Relaxed structures from a DFT study of a free-standing (10-10) film of 6 cation layers cut from α (corundum, R-3c) Ga2O3; indexed on a 5.0 × 5.0 × 13.4 Å cell, bare

They can include metastable forms, forms that only their symmetry keeps from distorting, and reference structures, such as a clean host or a free molecule. Many lattices were held, and may come from another functional. Learned potentials proposed many of the starting structures, and made any amorphous part.

A film (24 Ga and 36 O atoms), relaxed in r2SCAN+rVV10:
60
Lattice="4.9907 0 0 0 13.4373 0 0 0 21.8" pbc="T T F"
O 3.938 3.276 7.01
O 1.058 9.997 7.011
O 1.424 5.697 7.129
O 3.573 12.416 7.132
O 0.639 0.943 7.366
O 4.359 7.661 7.363
Ga 2.524 4.206 7.541
Ga 2.473 10.925 7.544
Ga 2.306 0.295 7.578
Ga 2.692 7.013 7.576
Ga 4.841 2.491 8.433
Ga 0.156 9.209 8.432
Ga 0.171 6.395 8.641
Ga 4.827 13.113 8.644
O 3.415 5.553 8.714
O 1.583 12.272 8.718
O 3.396 1.12 8.797
O 1.533 3.3 8.83
O 1.602 7.839 8.795
O 3.464 10.018 8.83
O 0.661 1.1 10.044
O 4.338 7.819 10.041
O 3.873 3.348 10.101
O 1.125 10.066 10.101
Ga 2.354 1.957 10.235
Ga 2.644 8.677 10.233
Ga 2.567 4.838 10.332
O 0.839 5.568 10.257
Ga 2.43 11.558 10.336
O 4.158 12.286 10.26
O 1.661 3.384 11.54
Ga 4.924 4.115 11.465
O 3.336 10.103 11.541
Ga 0.073 10.833 11.466
Ga 4.85 0.275 11.568
Ga 0.148 6.994 11.564
O 3.618 5.604 11.697
O 1.379 12.323 11.7
O 3.156 1.132 11.758
O 1.842 7.851 11.756
O 0.9 1.112 13.006
O 0.966 5.651 12.967
O 4.097 7.831 13.002
O 4.03 12.371 12.971
O 4.077 3.398 13.082
O 0.92 10.116 13.083
Ga 2.33 2.558 13.158
Ga 2.667 9.276 13.157
Ga 2.65 6.462 13.363
Ga 2.347 13.181 13.369
Ga 4.799 1.94 14.222
Ga 0.197 8.656 14.221
Ga 4.965 4.746 14.255
Ga 0.031 11.463 14.257
O 3.133 1.292 14.437
O 1.864 8.008 14.434
O 1.076 3.257 14.669
O 3.921 9.973 14.669
O 3.549 5.673 14.786
O 1.447 12.389 14.79

A film (24 Ga and 36 O atoms), relaxed in r2SCAN+rVV10:
60
Lattice="4.9907 0 0 0 13.4373 0 0 0 22.2" pbc="T T F"
O 3.971 3.373 6.981
O 1.016 9.908 7.089
O 3.556 12.343 7.063
O 0.638 0.885 7.238
O 1.408 5.75 7.189
Ga 2.299 0.251 7.519
O 4.326 7.701 7.481
Ga 2.444 10.869 7.509
Ga 2.552 4.269 7.567
Ga 2.655 7.064 7.666
Ga 4.874 2.46 8.314
Ga 4.812 13.048 8.516
Ga 0.121 9.211 8.585
O 3.425 1.117 8.67
Ga 0.141 6.398 8.732
O 1.576 12.234 8.655
O 1.527 3.304 8.764
O 3.379 5.588 8.791
O 1.569 7.832 8.928
O 3.395 10.045 8.901
O 0.729 1.126 9.868
Ga 2.389 2.029 10.119
O 3.858 3.374 10.056
O 4.301 7.819 10.157
O 1.07 10.052 10.212
Ga 2.48 11.449 10.236
O 4.195 12.271 10.183
O 0.807 5.561 10.346
Ga 2.551 4.867 10.422
Ga 2.596 8.623 10.374
Ga 4.963 0.318 11.353
O 3.254 1.076 11.511
O 1.66 3.357 11.537
Ga 4.896 4.053 11.475
O 3.329 10.057 11.603
Ga 0.054 10.891 11.594
O 1.455 12.32 11.592
Ga 0.082 6.954 11.707
O 3.576 5.641 11.779
O 1.751 7.88 11.907
O 0.94 1.073 12.837
O 4.067 12.279 12.828
Ga 2.521 13.377 12.835
O 4.022 3.366 13.004
O 0.927 5.571 13.116
O 4.059 7.831 13.165
Ga 2.622 9.267 13.241
Ga 2.302 2.65 13.273
O 0.951 10.316 13.324
Ga 2.592 6.405 13.541
O 3.153 1.156 14.224
Ga 4.863 4.493 14.276
Ga 0.167 8.752 14.318
Ga 4.809 11.618 14.409
Ga 0.012 1.251 14.476
O 1.809 8.032 14.541
O 0.963 2.964 14.696
O 3.835 10.038 14.744
O 3.482 5.48 14.866
O 0.514 13.048 15.219

A film (24 Ga and 36 O atoms), relaxed in r2SCAN+rVV10:
60
Lattice="4.9907 0 0 0 13.4373 0 0 0 22.5" pbc="T T F"
O 2.983 2.631 7.017
O 0.954 10.238 7.328
O 1.311 5.615 7.501
O 3.45 12.731 7.534
O 4.273 7.632 7.676
Ga 2.495 0.999 7.776
Ga 2.294 4.047 7.852
Ga 2.638 6.898 7.889
Ga 2.341 11.212 7.924
O 0.646 1.104 8.033
Ga 0.078 9.289 8.642
O 3.423 5.361 8.932
Ga 0.098 6.415 9.008
O 1.525 7.858 9.002
Ga 4.78 13.038 8.969
O 3.389 10.093 9.057
O 1.52 12.336 9.208
O 3.433 1.178 9.415
Ga 0.03 2.304 9.438
O 1.579 3.396 9.446
O 4.207 7.777 10.311
Ga 2.551 8.756 10.398
O 1.031 10.064 10.417
O 3.959 3.366 10.68
Ga 2.546 4.795 10.677
O 0.82 5.621 10.653
Ga 2.374 11.635 10.739
O 4.143 12.318 10.694
O 0.77 1.165 10.751
Ga 2.478 1.922 10.912
O 3.262 10.103 11.825
Ga 0.016 10.832 11.832
Ga 0.043 7.07 11.869
O 1.757 7.864 11.934
Ga 0.005 4.231 12.033
O 1.725 3.408 12.085
O 3.568 5.634 12.08
Ga 4.924 0.201 12.151
O 1.388 12.304 12.174
O 3.253 1.094 12.387
Ga 2.444 9.103 13.23
O 0.926 5.629 13.375
O 4.03 7.87 13.354
O 0.81 10.064 13.41
O 4.095 12.314 13.486
O 0.97 1.123 13.58
O 4.106 3.445 13.615
Ga 2.359 2.604 13.747
Ga 2.651 6.397 13.769
Ga 2.45 13.188 13.901
Ga 4.844 1.971 14.75
O 1.806 7.955 14.665
Ga 0.112 8.643 14.678
Ga 4.99 4.783 14.772
Ga 0.139 11.392 14.777
O 3.185 1.339 15.009
O 1.11 3.317 15.207
O 3.577 5.752 15.239
O 1.571 12.326 15.247
O 4.193 9.972 15.483
